Relaxed structures: Pmc21 AlGaN2(010) [wurtzite (10-10)] on Cmc21 Al4CO4(110)

3 cells of AlGaN2(010) on 1 of Al4CO4(110), with [001] along [1-10]; the film is strained by +0.8% and −3.7% in the plane and +1.1% along its normal. The learned potential PET-MAD placed the film on the substrate, for up to three pairs of terminations. DFT then relaxed up to 6 Å on each side of the interface, with the rest of the substrate held and the rest of the film rigid, and the same atoms of each slab alone.

The interface (56 Al, 8 C, 24 Ga, 48 N and 32 O atoms), relaxed in r2SCAN+rVV10:
168
Lattice="5.126 0 0 0 9.0732 0 0 0 56" pbc="T T F"
O 0.474 2.805 7.562
Al 4.39 1.924 8.385
Al 1.533 3.632 8.586
O 4.766 0.342 8.849
C 3.118 2.967 9.374
O 0.58 4.894 9.417
O 3.067 6.008 9.516
Al 3.996 4.625 9.99
Al 1.474 6.336 9.963
Al 4.904 9.049 10.525
Al 2.468 1.869 10.814
O 3.256 0.305 11.2
O 0.736 1.397 11.222
C 0.732 7.489 11.23
O 4.222 4.814 11.783
Al 2.175 8.342 12.199
O 2.462 2.725 12.39
Al 4.776 6.43 12.373
Al 0.98 1.893 12.972
O 3.298 7.243 12.965
Al 3.605 3.798 13.156
O 1.604 0.299 13.582
C 5.036 2.943 14.134
O 5.043 5.942 14.138
O 2.533 4.835 14.209
Al 3.314 6.432 14.554
Al 0.853 4.527 14.77
Al 1.713 9.064 15.35
Al 4.379 1.895 15.566
O 0.034 0.299 15.911
O 2.65 1.405 15.982
C 2.657 7.48 15.986
O 0.963 4.835 16.538
Al 4.091 8.337 16.953
Al 1.576 6.432 17.132
O 4.395 2.708 17.158
Al 2.912 1.895 17.74
O 0.093 7.245 17.714
Al 0.397 3.8 17.919
O 3.525 0.299 18.335
C 1.831 2.943 18.886
O 1.838 5.942 18.89
O 4.454 4.835 18.961
Al 0.11 6.432 19.307
Al 2.775 4.527 19.522
Al 3.635 9.064 20.102
Al 1.174 1.895 20.318
O 1.955 0.299 20.663
O 4.572 1.405 20.734
C 4.578 7.48 20.738
O 2.897 4.806 21.292
Al 0.875 8.335 21.703
O 1.206 2.689 21.931
Al 3.524 6.406 21.87
O 2.026 7.228 22.4
Al 4.837 1.903 22.513
Al 2.317 3.807 22.699
O 0.215 0.264 23.082
O 3.768 5.919 23.624
C 3.767 2.971 23.695
O 1.247 4.839 23.728
Al 2.053 6.434 23.987
Al 4.71 4.553 24.406
Al 0.441 0.059 24.866
Al 2.992 1.813 24.945
O 1.398 1.432 25.341
C 1.427 7.529 25.359
O 3.923 0.451 25.634
O 4.85 4.902 26.143
Al 2.754 8.34 26.398
Al 0.633 6.335 26.573
O 4.192 7.337 27.045
N 1.805 5.942 28.202
N 2.155 8.848 28.249
N 2.051 2.88 28.295
Ga 3.728 5.956 28.353
Ga 3.854 2.879 28.465
Ga 4.029 8.787 28.602
Al 1.495 1.341 29.071
Al 1.346 4.375 29.097
N 4.722 1.35 29.224
N 4.576 4.433 29.224
Al 1.41 7.403 29.281
N 4.68 7.313 29.52
N 2.091 1.338 30.934
N 2.038 4.4 30.93
Al 3.978 1.357 31.045
Al 3.93 4.396 31.03
N 2.093 7.4 31.035
Al 3.96 7.387 31.183
Ga 1.41 2.868 31.927
N 4.566 2.877 31.931
Ga 1.386 5.875 31.975
N 4.563 5.854 32.003
Ga 1.411 8.934 31.971
N 4.582 8.941 31.985
N 1.997 2.87 33.82
Ga 3.955 2.865 33.802
N 1.997 5.895 33.82
Ga 3.955 5.89 33.802
N 1.997 8.919 33.82
Ga 3.955 8.914 33.802
Al 1.39 1.357 34.733
Al 1.39 4.381 34.733
Al 1.39 7.405 34.733
N 4.628 1.349 34.785
N 4.628 4.373 34.785
N 4.628 7.398 34.785
N 2.066 1.35 36.486
Al 3.954 1.357 36.539
N 2.066 4.374 36.486
Al 3.954 4.381 36.539
N 2.066 7.398 36.486
Al 3.954 7.405 36.539
Ga 1.393 2.866 37.47
N 4.561 2.87 37.452
Ga 1.393 5.891 37.47
N 4.561 5.894 37.452
Ga 1.393 8.915 37.47
N 4.561 8.919 37.452
N 1.997 2.87 39.316
Ga 3.955 2.865 39.299
N 1.997 5.895 39.316
Ga 3.955 5.89 39.299
N 1.997 8.919 39.316
Ga 3.955 8.914 39.299
Al 1.39 1.357 40.229
Al 1.39 4.381 40.229
Al 1.39 7.405 40.229
N 4.628 1.349 40.281
N 4.628 4.373 40.281
N 4.628 7.398 40.281
N 2.066 1.35 41.983
Al 3.954 1.357 42.036
N 2.066 4.374 41.983
Al 3.954 4.381 42.036
N 2.066 7.398 41.983
Al 3.954 7.405 42.036
N 4.561 2.87 42.949
N 4.561 5.894 42.949
N 4.561 8.919 42.949
Ga 1.393 2.866 42.967
Ga 1.393 5.891 42.967
Ga 1.393 8.915 42.967
N 2.006 2.865 44.808
Ga 3.969 2.868 44.803
N 2.006 5.89 44.808
Ga 3.969 5.892 44.803
N 2.006 8.914 44.808
Ga 3.969 8.916 44.803
Al 1.375 1.354 45.676
Al 1.375 4.378 45.676
Al 1.375 7.402 45.676
N 4.623 1.355 45.78
N 4.623 4.38 45.78
N 4.623 7.404 45.78
N 2.075 1.354 47.482
N 2.075 4.378 47.482
N 2.075 7.402 47.482
Al 3.959 1.354 47.61
Al 3.959 4.379 47.61
Al 3.959 7.403 47.61
Ga 1.204 2.866 48.185
Ga 1.204 5.89 48.185
Ga 1.204 8.914 48.185
N 4.547 2.866 48.426
N 4.547 5.89 48.426
N 4.547 8.915 48.426

The strained slab of Pmc21 AlGaN2(010) [wurtzite (10-10)] alone (24 Al, 24 Ga and 48 N atoms), relaxed in r2SCAN+rVV10:
96
Lattice="5.126 0 0 0 9.0732 0 0 0 33.6" pbc="T T F"
N 1.985 2.931 6.756
N 1.985 5.955 6.756
N 1.985 8.98 6.756
Ga 3.768 2.93 6.985
Ga 3.768 5.955 6.985
Ga 3.768 8.979 6.985
Al 1.393 1.419 7.568
Al 1.393 4.443 7.568
Al 1.393 7.468 7.568
N 4.633 1.418 7.698
N 4.633 4.443 7.698
N 4.633 7.467 7.698
N 2.047 1.419 9.407
N 2.048 4.444 9.407
N 2.047 7.468 9.407
Al 3.927 1.418 9.5
Al 3.927 4.443 9.5
Al 3.927 7.467 9.5
Ga 1.388 2.932 10.378
N 4.552 2.931 10.378
Ga 1.388 5.956 10.378
N 4.552 5.955 10.378
Ga 1.388 8.98 10.378
N 4.552 8.979 10.378
N 1.981 2.936 12.235
Ga 3.939 2.931 12.218
N 1.981 5.96 12.235
Ga 3.939 5.955 12.218
N 1.981 8.984 12.235
Ga 3.939 8.979 12.218
Al 1.374 1.422 13.148
Al 1.374 4.446 13.148
Al 1.374 7.471 13.148
N 4.612 1.414 13.2
N 4.612 4.439 13.2
N 4.612 7.463 13.2
N 2.05 1.415 14.902
N 2.05 4.439 14.902
N 2.05 7.464 14.902
Al 3.938 1.422 14.955
Al 3.938 4.446 14.955
Al 3.938 7.471 14.955
Ga 1.377 2.931 15.885
N 4.545 2.935 15.868
Ga 1.377 5.956 15.885
N 4.545 5.96 15.868
Ga 1.377 8.98 15.885
N 4.545 8.984 15.868
N 1.981 2.936 17.732
Ga 3.939 2.931 17.715
N 1.981 5.96 17.732
Ga 3.939 5.955 17.715
N 1.981 8.984 17.732
Ga 3.939 8.979 17.715
Al 1.374 1.422 18.645
Al 1.374 4.446 18.645
Al 1.374 7.471 18.645
N 4.612 1.414 18.697
N 4.612 4.439 18.697
N 4.612 7.463 18.697
N 2.05 1.415 20.399
N 2.05 4.439 20.399
N 2.05 7.464 20.399
Al 3.938 1.422 20.452
Al 3.938 4.446 20.452
Al 3.938 7.471 20.452
Ga 1.377 2.931 21.382
N 4.545 2.935 21.364
Ga 1.377 5.956 21.382
N 4.545 5.96 21.364
Ga 1.377 8.98 21.382
N 4.545 8.984 21.364
N 1.991 2.931 23.223
Ga 3.953 2.933 23.219
N 1.991 5.955 23.223
Ga 3.953 5.957 23.219
N 1.991 8.979 23.223
Ga 3.953 8.982 23.219
Al 1.359 1.419 24.091
Al 1.359 4.443 24.091
Al 1.359 7.468 24.091
N 4.607 1.421 24.195
N 4.607 4.445 24.195
N 4.607 7.469 24.195
N 2.06 1.419 25.898
N 2.06 4.443 25.898
N 2.06 7.467 25.898
Al 3.944 1.419 26.025
Al 3.944 4.444 26.025
Al 3.944 7.468 26.025
Ga 1.188 2.931 26.6
Ga 1.188 5.955 26.6
Ga 1.188 8.98 26.6
N 4.532 2.931 26.841
N 4.532 5.956 26.841
N 4.532 8.98 26.841
